Relaxed structures from a DFT study of the aqueous oxidation of the Ge-Ge bond of Ge(GeH3)3-GeH3 (a cluster model of germanium) by HO2⁻; 3 further explicit waters

They can include metastable forms and fragments. Learned potentials proposed many of the starting structures.

The reactants' complex (5 Ge, 19 H and 5 O atoms, charge -1, singlet), relaxed in B3LYP-D4 in a continuum of water:
29
pbc="F F F"
Ge -0.994 -0.298 1.925
Ge 0.748 -1.469 0.683
Ge 2.329 -2.357 2.32
Ge 2.008 -0.057 -0.856
Ge -0.221 -3.364 -0.509
O -2.438 2.671 -0.208
O -1.194 2.248 -0.85
O 0.682 3.157 0.743
O -1.887 0.05 -2.127
O -0.998 3.841 -2.936
H -0.467 1.015 2.54
H -2.221 0.032 1.049
H -1.481 -1.197 3.084
H 2.979 -1.217 3.136
H 1.622 -3.308 3.311
H 3.461 -3.148 1.627
H 2.887 0.941 -0.074
H 2.947 -0.954 -1.694
H 1.111 0.733 -1.826
H -0.91 -4.333 0.477
H -1.277 -2.912 -1.542
H 0.875 -4.148 -1.264
H -2.582 1.972 0.454
H 0.789 2.479 1.425
H -0.035 2.789 0.135
H -1.599 0.872 -1.62
H -1.511 -0.692 -1.631
H -1.531 3.429 -3.631
H -1.09 3.225 -2.142

The products' complex (5 Ge, 19 H and 5 O atoms, charge -1, singlet), relaxed in B3LYP-D4 in a continuum of water:
29
pbc="F F F"
Ge 1.008 -2.483 1.671
Ge 1.231 -0.259 0.664
Ge 2.52 1.215 2.137
Ge 2.355 -0.463 -1.507
Ge -1.905 -1.133 -2.447
O -0.395 0.44 0.425
O -1.15 0.456 -2.027
O -2.422 2.842 -1.42
O -0.881 2.92 0.953
O -2.385 -1.033 1.271
H 0.364 -2.42 3.075
H 2.389 -3.163 1.824
H 0.13 -3.407 0.797
H 1.769 1.471 3.465
H 2.78 2.59 1.479
H 3.894 0.6 2.489
H 1.656 -1.494 -2.422
H 3.821 -0.923 -1.328
H 2.382 0.887 -2.26
H -3.406 -1.079 -2.101
H -1.193 -2.235 -1.642
H -1.698 -1.307 -3.961
H -0.823 0.442 -1.053
H -1.955 2.973 -0.565
H -2.055 1.984 -1.74
H -1.39 2.934 1.777
H -0.659 1.936 0.796
H -1.604 -0.477 0.947
H -2.377 -1.815 0.701

An intermediate (5 Ge, 19 H and 5 O atoms, charge -1, singlet), relaxed in B3LYP-D4 in a continuum of water:
29
pbc="F F F"
Ge 1.204 -1.07 2.875
Ge 1.361 -0.825 0.401
Ge -0.746 -2.081 -0.034
Ge 2.775 -2.863 0.148
Ge -0.843 2.415 1.634
O -0.793 3.13 -0.085
O -2.15 3.233 -0.586
O -2.597 0.863 -1.71
O -0.489 0.458 -3.392
O 1.087 1.881 -1.692
H 0.854 -2.488 3.425
H 2.535 -0.701 3.6
H 0.146 -0.136 3.535
H -0.903 -2.512 -1.524
H -2.035 -1.241 0.241
H -0.994 -3.396 0.771
H 2.316 -4.162 0.883
H 2.937 -3.307 -1.339
H 4.241 -2.652 0.636
H -1.679 3.397 2.467
H -1.49 1.035 1.507
H 0.644 2.397 1.995
H -2.299 2.337 -1.016
H -2.515 0.167 -1.036
H -1.869 0.673 -2.357
H -0.578 0.929 -4.233
H 0.144 1.001 -2.853
H 0.401 2.372 -1.181
H 1.335 1.146 -1.082
